Relaxed structures: F-43m CdSe(110) on Cmcm BaPdS2(110)

5 cells of CdSe(110) on 4 of BaPdS2(110), with [001] along [1-10]; the film is strained by +3.8% and +3.4% in the plane and −3.1% along its normal. The learned potential PET-MAD placed the film on the substrate, for up to three pairs of terminations. DFT then relaxed up to 6 Å on each side of the interface, with the rest of the substrate held and the rest of the film rigid, and the same atoms of each slab alone.

The interface (32 Ba, 55 Cd, 32 Pd, 64 S and 55 Se atoms), relaxed in r2SCAN+rVV10:
238
Lattice="0 6.3187 0 -22.4191 0 0 0 0 57.6" pbc="T T F"
S -18.215 4.353 6.652
S -12.611 4.353 6.652
S -7.006 4.353 6.652
S -1.401 4.353 6.652
Ba -18.213 1.13 6.862
Ba -12.608 1.13 6.862
Ba -7.003 1.13 6.862
Ba -1.399 1.13 6.862
S -21.015 6.271 7.683
S -15.41 6.271 7.683
S -9.805 6.271 7.683
S -4.2 6.271 7.683
Pd -22.408 4.503 8.529
Pd -19.621 4.508 8.533
Pd -16.803 4.503 8.529
Pd -14.016 4.508 8.533
Pd -11.199 4.503 8.529
Pd -8.411 4.508 8.533
Pd -5.594 4.503 8.529
Pd -2.806 4.508 8.533
S -18.213 2.796 9.401
S -12.608 2.796 9.401
S -7.004 2.796 9.401
S -1.399 2.796 9.401
S -21.017 4.587 10.481
S -15.412 4.587 10.481
S -9.807 4.587 10.481
S -4.202 4.587 10.481
Ba -21.015 1.384 10.584
Ba -15.41 1.384 10.584
Ba -9.806 1.384 10.584
Ba -4.201 1.384 10.584
Ba -18.215 4.122 12.289
Ba -12.611 4.122 12.289
Ba -7.006 4.122 12.289
Ba -1.401 4.122 12.289
S -18.215 0.945 12.379
S -12.611 0.945 12.379
S -7.006 0.945 12.379
S -1.401 0.945 12.379
S -21.018 2.681 13.482
S -15.413 2.681 13.482
S -9.808 2.681 13.482
S -4.204 2.681 13.482
Pd -19.617 0.95 14.288
Pd -16.814 0.95 14.288
Pd -14.012 0.95 14.288
Pd -11.21 0.95 14.288
Pd -8.407 0.95 14.288
Pd -5.605 0.95 14.288
Pd -2.802 0.95 14.288
Pd 0 0.95 14.288
S -18.215 5.538 15.095
S -12.611 5.538 15.095
S -7.006 5.538 15.095
S -1.401 5.538 15.095
S -21.018 0.955 16.198
S -15.413 0.955 16.198
S -9.808 0.955 16.198
S -4.204 0.955 16.198
Ba -21.018 4.097 16.288
Ba -15.413 4.097 16.288
Ba -9.808 4.097 16.288
Ba -4.204 4.097 16.288
Ba -18.215 0.487 18.009
Ba -12.611 0.487 18.009
Ba -7.006 0.487 18.009
Ba -1.401 0.487 18.009
S -18.215 3.629 18.099
S -12.611 3.629 18.099
S -7.006 3.629 18.099
S -1.401 3.629 18.099
S -21.018 5.365 19.202
S -15.413 5.365 19.202
S -9.808 5.365 19.202
S -4.204 5.365 19.202
Pd -19.617 3.634 20.009
Pd -16.814 3.634 20.009
Pd -14.012 3.634 20.009
Pd -11.21 3.634 20.009
Pd -8.407 3.634 20.009
Pd -5.605 3.634 20.009
Pd -2.802 3.634 20.009
Pd 0 3.634 20.009
S -18.215 1.904 20.815
S -12.611 1.904 20.815
S -7.006 1.904 20.815
S -1.401 1.904 20.815
S -21.018 3.639 21.918
S -15.413 3.639 21.918
S -9.808 3.639 21.918
S -4.204 3.639 21.918
Ba -21.018 0.463 22.008
Ba -15.413 0.463 22.008
Ba -9.808 0.463 22.008
Ba -4.204 0.463 22.008
Ba -18.217 3.103 23.744
Ba -12.548 3.173 23.725
Ba -7.006 3.176 23.702
Ba -1.462 3.177 23.72
S -12.546 6.295 23.743
S -7.003 6.297 23.719
S -1.458 6.3 23.742
S -18.213 6.245 24.282
S -21.001 1.77 24.918
S -15.424 1.771 24.914
S -9.783 1.798 24.872
S -4.228 1.801 24.872
Pd -13.932 0.018 25.669
Pd -8.377 0.029 25.658
Pd -5.63 0.029 25.659
Pd -0.074 0.017 25.67
Pd -11.17 0.055 25.695
Pd -2.836 0.059 25.692
Pd -16.761 0.254 26.148
Pd -19.663 0.25 26.15
S -12.521 4.635 26.537
S -7.003 4.634 26.514
S -1.49 4.637 26.532
S -9.718 0.101 27.541
S -4.282 0.098 27.538
Ba -9.684 3.33 27.532
Ba -4.325 3.327 27.535
Ba -21.231 3.457 27.531
Ba -15.218 3.469 27.524
S -18.209 5.255 27.484
S -21.432 0.247 27.687
S -14.989 0.258 27.686
Cd -18.191 0.351 29.684
Se -6.978 2.059 29.731
Se -11.606 2.071 29.901
Se -2.349 2.076 29.885
Cd -9.289 0.669 30.083
Cd -4.664 0.67 30.085
Cd -13.91 0.78 30.168
Cd -0.051 0.777 30.172
Se -20.191 2.083 30.191
Se -16.188 2.082 30.203
Cd -6.974 3.607 31.863
Se -9.226 5.135 31.941
Se -4.72 5.134 31.94
Cd -11.523 3.674 31.97
Cd -2.425 3.671 31.962
Se -13.753 5.173 31.974
Se -0.192 5.169 31.976
Se -18.182 5.298 32.017
Cd -20.308 3.752 32.188
Cd -16.052 3.757 32.195
Se -6.966 2.032 34.044
Cd -13.648 0.514 34.072
Cd -9.191 0.505 34.052
Cd -4.741 0.504 34.052
Cd -0.285 0.513 34.072
Cd -18.176 0.592 34.109
Se -11.425 2.024 34.081
Se -2.509 2.025 34.077
Se -20.456 1.995 34.169
Se -15.897 1.994 34.171
Cd -20.417 3.688 36.169
Cd -15.933 3.688 36.169
Cd -11.45 3.688 36.169
Cd -6.966 3.688 36.169
Cd -2.482 3.688 36.169
Se -18.175 5.192 36.169
Se -13.691 5.192 36.169
Se -9.207 5.192 36.169
Se -4.723 5.192 36.169
Se -0.239 5.192 36.169
Cd -18.175 0.528 38.263
Cd -13.691 0.528 38.263
Cd -9.208 0.528 38.263
Cd -4.724 0.528 38.263
Cd -0.24 0.528 38.263
Se -20.417 2.032 38.263
Se -15.933 2.032 38.263
Se -11.449 2.032 38.263
Se -6.965 2.032 38.263
Se -2.482 2.032 38.263
Cd -20.417 3.688 40.356
Cd -15.933 3.688 40.356
Cd -11.45 3.688 40.356
Cd -6.966 3.688 40.356
Cd -2.482 3.688 40.356
Se -18.175 5.192 40.356
Se -13.691 5.192 40.356
Se -9.207 5.192 40.356
Se -4.723 5.192 40.356
Se -0.239 5.192 40.356
Cd -18.175 0.528 42.45
Cd -13.691 0.528 42.45
Cd -9.208 0.528 42.45
Cd -4.724 0.528 42.45
Cd -0.24 0.528 42.45
Se -20.417 2.032 42.45
Se -15.933 2.032 42.45
Se -11.449 2.032 42.45
Se -6.965 2.032 42.45
Se -2.482 2.032 42.45
Cd -20.417 3.688 44.544
Cd -15.933 3.688 44.544
Cd -11.45 3.688 44.544
Cd -6.966 3.688 44.544
Cd -2.482 3.688 44.544
Se -18.175 5.192 44.544
Se -13.691 5.192 44.544
Se -9.207 5.192 44.544
Se -4.723 5.192 44.544
Se -0.239 5.192 44.544
Cd -18.172 0.564 46.584
Cd -13.688 0.564 46.584
Cd -9.205 0.564 46.584
Cd -4.721 0.564 46.584
Cd -0.237 0.564 46.584
Se -20.414 2.071 46.664
Se -15.931 2.071 46.664
Se -11.447 2.071 46.664
Se -6.963 2.071 46.664
Se -2.479 2.071 46.664
Se -18.168 5.225 48.705
Se -13.684 5.225 48.705
Se -9.2 5.225 48.705
Se -4.716 5.225 48.705
Se -0.232 5.225 48.705
Cd -20.407 3.729 48.82
Cd -15.924 3.729 48.82
Cd -11.44 3.729 48.82
Cd -6.956 3.729 48.82
Cd -2.472 3.729 48.82
Cd -18.165 1.014 50.262
Cd -13.681 1.014 50.262
Cd -9.198 1.014 50.262
Cd -4.714 1.014 50.262
Cd -0.23 1.014 50.262
Se -20.406 2.171 50.941
Se -15.922 2.171 50.941
Se -11.438 2.171 50.941
Se -6.954 2.171 50.941
Se -2.47 2.171 50.941

The strained slab of F-43m CdSe(110) alone (55 Cd and 55 Se atoms), relaxed in r2SCAN+rVV10:
110
Lattice="0 6.3187 0 -22.4191 0 0 0 0 34.56" pbc="T T F"
Se -20.403 2.145 6.698
Se -15.92 2.145 6.7
Se -11.435 2.145 6.698
Se -6.952 2.144 6.701
Se -2.466 2.147 6.699
Cd -18.163 0.991 7.378
Cd -13.679 0.992 7.379
Cd -9.195 0.991 7.377
Cd -4.71 0.994 7.382
Cd -0.227 0.991 7.377
Cd -20.405 3.707 8.815
Cd -15.921 3.707 8.816
Cd -11.436 3.707 8.815
Cd -6.952 3.707 8.817
Cd -2.469 3.707 8.817
Se -18.165 5.198 8.931
Se -13.679 5.199 8.932
Se -9.195 5.198 8.93
Se -4.712 5.198 8.933
Se -0.23 5.199 8.931
Cd -18.166 0.539 11.049
Cd -13.682 0.541 11.05
Cd -9.199 0.54 11.049
Cd -4.714 0.541 11.05
Cd -0.231 0.539 11.048
Se -20.41 2.047 10.968
Se -15.925 2.047 10.968
Se -11.441 2.047 10.968
Se -6.958 2.046 10.969
Se -2.472 2.047 10.97
Cd -20.411 3.663 13.089
Cd -15.927 3.663 13.089
Cd -11.444 3.663 13.089
Cd -6.96 3.663 13.089
Cd -2.476 3.663 13.089
Se -18.169 5.167 13.09
Se -13.685 5.167 13.09
Se -9.201 5.167 13.09
Se -4.718 5.167 13.09
Se -0.234 5.167 13.09
Cd -18.169 0.503 15.183
Cd -13.686 0.503 15.183
Cd -9.202 0.503 15.183
Cd -4.718 0.503 15.183
Cd -0.234 0.503 15.183
Se -20.411 2.007 15.183
Se -15.927 2.007 15.183
Se -11.443 2.007 15.183
Se -6.959 2.007 15.183
Se -2.476 2.007 15.183
Cd -20.411 3.663 17.277
Cd -15.927 3.663 17.277
Cd -11.444 3.663 17.277
Cd -6.96 3.663 17.277
Cd -2.476 3.663 17.277
Se -18.169 5.167 17.277
Se -13.685 5.167 17.277
Se -9.201 5.167 17.277
Se -4.718 5.167 17.277
Se -0.234 5.167 17.277
Cd -18.169 0.503 19.37
Cd -13.686 0.503 19.37
Cd -9.202 0.503 19.37
Cd -4.718 0.503 19.37
Cd -0.234 0.503 19.37
Se -20.411 2.007 19.371
Se -15.927 2.007 19.371
Se -11.443 2.007 19.371
Se -6.959 2.007 19.371
Se -2.476 2.007 19.371
Cd -20.411 3.663 21.464
Cd -15.927 3.663 21.464
Cd -11.444 3.663 21.464
Cd -6.96 3.663 21.464
Cd -2.476 3.663 21.464
Se -18.169 5.167 21.464
Se -13.685 5.167 21.464
Se -9.201 5.167 21.464
Se -4.718 5.167 21.464
Se -0.234 5.167 21.464
Cd -18.166 0.539 23.505
Cd -13.683 0.539 23.505
Cd -9.199 0.539 23.505
Cd -4.715 0.539 23.505
Cd -0.231 0.539 23.505
Se -20.409 2.046 23.584
Se -15.925 2.046 23.584
Se -11.441 2.046 23.584
Se -6.957 2.046 23.584
Se -2.473 2.046 23.584
Se -18.162 5.2 25.626
Se -13.678 5.2 25.626
Se -9.194 5.2 25.626
Se -4.71 5.2 25.626
Se -0.227 5.2 25.626
Cd -20.402 3.705 25.741
Cd -15.918 3.705 25.741
Cd -11.434 3.705 25.741
Cd -6.95 3.705 25.741
Cd -2.466 3.705 25.741
Cd -18.159 0.989 27.182
Cd -13.676 0.989 27.182
Cd -9.192 0.989 27.182
Cd -4.708 0.989 27.182
Cd -0.224 0.989 27.182
Se -20.4 2.147 27.862
Se -15.916 2.147 27.862
Se -11.432 2.147 27.862
Se -6.949 2.147 27.862
Se -2.465 2.147 27.862
